Relaxed structures from a DFT study of S on W's site at the top of the slip by 1/2[1-11] on (110) in W (Im-3m)

They can include metastable forms and reference structures, such as a clean host or a free molecule. Learned potentials proposed many of the starting structures, and made any amorphous part.

A guest at one site (SW119), relaxed in r2SCAN with the slip held:
120
Lattice="7.3183 -5.1748 0 1.8296 10.3497 0 0.4574 -1.2937 22.5901" pbc="T T T"
W 5.487 -3.88 0.989
W 1.822 -1.288 1.04
W 4.577 -1.295 1.024
W 7.318 -1.302 1.032
W 0.915 1.304 1.024
W 3.658 1.287 1.031
W 6.394 1.278 1.024
W 2.757 3.894 1.024
W 5.497 3.884 1.033
W 8.226 3.879 1.025
W 1.834 6.471 1.03
W 4.575 6.467 1.024
W 3.68 -2.602 3.265
W 6.422 -2.617 3.269
W 2.769 -0.01 3.273
W 5.49 -0.016 3.269
W 8.243 -0.019 3.268
W 7.327 2.534 3.252
W 1.883 2.598 3.251
W 4.596 2.586 3.268
W 3.675 5.18 3.27
W 6.437 5.168 3.268
W 2.761 7.744 3.275
S 7.092 -5.02 3.611
W 5.462 -3.86 5.549
W 1.858 -1.315 5.512
W 4.581 -1.291 5.518
W 7.32 -1.297 5.5
W 0.911 1.291 5.498
W 3.654 1.291 5.501
W 6.398 1.291 5.508
W 2.747 3.886 5.51
W 5.492 3.881 5.5
W 8.235 3.886 5.501
W 1.831 6.474 5.502
W 4.57 6.462 5.517
W 7.322 -5.177 7.738
W 3.657 -2.586 7.742
W 2.745 0.003 7.744
W 5.491 0.004 7.743
W 8.233 0.001 7.736
W 1.83 2.587 7.735
W 4.573 2.587 7.737
W 7.319 2.587 7.737
W 3.658 5.171 7.743
W 2.741 7.76 7.746
W 6.407 -2.584 7.752
W 6.4 5.172 7.751
W 5.491 -3.885 9.984
W 1.83 -1.292 9.985
W 4.574 -1.294 9.985
W 7.317 -1.292 9.98
W 0.915 1.292 9.984
W 3.657 1.298 9.981
W 6.402 1.296 9.986
W 2.743 3.882 9.984
W 5.491 3.878 9.983
W 8.236 3.877 9.982
W 1.828 6.468 9.981
W 4.573 6.471 9.986
W 6.86 -3.879 12.421
W 3.2 -1.296 12.421
W 5.947 -1.29 12.417
W 2.288 1.292 12.421
W 5.034 1.292 12.421
W 7.777 1.295 12.422
W 1.374 3.879 12.42
W 4.116 3.881 12.419
W 6.86 3.884 12.42
W 3.2 6.466 12.42
W 5.945 6.469 12.422
W 2.286 9.058 12.419
W 5.032 -2.587 14.663
W 7.775 -2.586 14.664
W 1.372 0 14.663
W 4.118 -0.001 14.663
W 6.862 -0.001 14.662
W 3.202 2.587 14.661
W 5.945 2.588 14.665
W 8.69 2.588 14.663
W 2.288 5.175 14.663
W 5.032 5.175 14.663
W 7.776 5.175 14.663
W 4.116 7.763 14.663
W 6.861 -3.881 16.898
W 3.201 -1.293 16.898
W 5.945 -1.293 16.902
W 2.288 1.294 16.896
W 5.032 1.294 16.897
W 7.776 1.293 16.897
W 1.372 3.88 16.897
W 4.115 3.882 16.901
W 6.862 3.88 16.897
W 3.2 6.469 16.898
W 5.946 6.468 16.897
W 2.287 9.056 16.9
W 5.031 -2.586 19.136
W 7.781 -2.589 19.138
W 1.371 -0.002 19.141
W 4.112 0.003 19.141
W 6.861 0.001 19.138
W 3.202 2.587 19.138
W 5.949 2.583 19.138
W 8.692 2.588 19.142
W 2.284 5.178 19.141
W 5.031 5.175 19.136
W 7.774 5.176 19.136
W 4.118 7.762 19.136
W 6.857 -3.875 21.368
W 3.206 -1.298 21.378
W 5.95 -1.291 21.376
W 2.282 1.287 21.397
W 5.031 1.292 21.386
W 7.781 1.301 21.397
W 1.373 3.881 21.386
W 4.115 3.877 21.375
W 6.854 3.883 21.37
W 3.207 6.466 21.378
W 5.942 6.472 21.388
W 2.289 9.055 21.385

A guest at one site (SW119), relaxed in r2SCAN with the slip held:
120
Lattice="7.3183 -5.1748 0 1.8296 10.3497 0 0.4574 -1.2937 22.5901" pbc="T T T"
W 5.522 -3.889 1.023
W 1.847 -1.315 1.029
W 4.595 -1.31 1.019
W 7.336 -1.322 1.025
W 3.686 1.282 1.029
W 6.405 1.277 1.024
W 8.244 3.826 1.007
W 2.8 3.89 1.007
W 5.511 3.878 1.023
W 1.839 6.447 1.024
W 4.59 6.472 1.024
S 0.68 1.463 1.344
W 7.32 -5.17 3.256
W 3.656 -2.593 3.274
W 6.375 -2.568 3.306
W 2.773 -0.021 3.268
W 5.494 0.004 3.275
W 8.234 -0.003 3.258
W 1.826 2.584 3.256
W 4.57 2.584 3.26
W 7.314 2.585 3.269
W 3.661 5.18 3.268
W 6.407 5.175 3.257
W 2.745 7.768 3.261
W 5.486 -3.884 5.513
W 1.827 -1.295 5.507
W 4.571 -1.292 5.504
W 7.321 -1.289 5.513
W 0.918 1.291 5.501
W 3.66 1.296 5.507
W 6.407 1.297 5.507
W 2.743 3.88 5.499
W 5.489 3.88 5.5
W 8.234 3.882 5.499
W 1.83 6.468 5.5
W 4.573 6.465 5.506
W 7.319 -5.175 7.739
W 3.66 -2.587 7.739
W 6.403 -2.588 7.74
W 2.744 -0.001 7.741
W 5.488 0 7.738
W 8.235 -0.002 7.738
W 1.831 2.587 7.739
W 4.572 2.589 7.736
W 7.318 2.589 7.74
W 3.659 5.175 7.741
W 6.405 5.172 7.739
W 2.742 7.763 7.737
W 5.489 -3.881 9.981
W 1.83 -1.295 9.981
W 4.575 -1.293 9.981
W 7.32 -1.29 9.984
W 0.914 1.293 9.979
W 3.659 1.295 9.981
W 6.403 1.298 9.978
W 2.745 3.879 9.984
W 5.49 3.882 9.987
W 8.234 3.878 9.983
W 1.827 6.468 9.986
W 4.573 6.467 9.979
W 6.861 -3.881 12.417
W 3.202 -1.293 12.417
W 5.946 -1.298 12.418
W 2.287 1.294 12.418
W 5.036 1.292 12.417
W 7.778 1.29 12.42
W 1.371 3.883 12.422
W 4.116 3.882 12.42
W 6.86 3.884 12.424
W 3.203 6.471 12.42
W 5.944 6.467 12.416
W 2.285 9.058 12.419
W 5.031 -2.587 14.662
W 7.777 -2.588 14.662
W 1.372 0 14.663
W 4.116 0.002 14.66
W 6.86 0.001 14.666
W 3.202 2.587 14.661
W 5.946 2.587 14.66
W 8.691 2.586 14.661
W 2.287 5.175 14.66
W 5.031 5.175 14.667
W 7.776 5.173 14.661
W 4.116 7.763 14.661
W 6.86 -3.881 16.895
W 3.202 -1.294 16.895
W 5.945 -1.293 16.894
W 2.287 1.291 16.899
W 5.027 1.296 16.9
W 7.776 1.294 16.895
W 1.377 3.879 16.898
W 4.116 3.881 16.896
W 6.864 3.877 16.897
W 3.198 6.471 16.901
W 5.945 6.469 16.894
W 2.288 9.057 16.9
W 5.028 -2.584 19.141
W 7.772 -2.582 19.124
W 1.374 -0.001 19.141
W 4.121 -0.004 19.133
W 6.865 0.004 19.131
W 5.946 2.586 19.141
W 2.288 5.175 19.141
W 5.03 5.169 19.131
W 7.769 5.177 19.124
W 4.122 7.76 19.132
W 3.195 2.579 19.152
W 8.697 2.596 19.153
W 6.859 -3.88 21.336
W 3.193 -1.289 21.389
W 5.949 -1.295 21.373
W 2.287 1.304 21.375
W 5.03 1.287 21.38
W 7.766 1.279 21.373
W 1.372 3.873 21.382
W 4.128 3.894 21.374
W 6.869 3.884 21.382
W 3.208 6.472 21.379
W 5.947 6.468 21.373
W 2.278 9.051 21.374
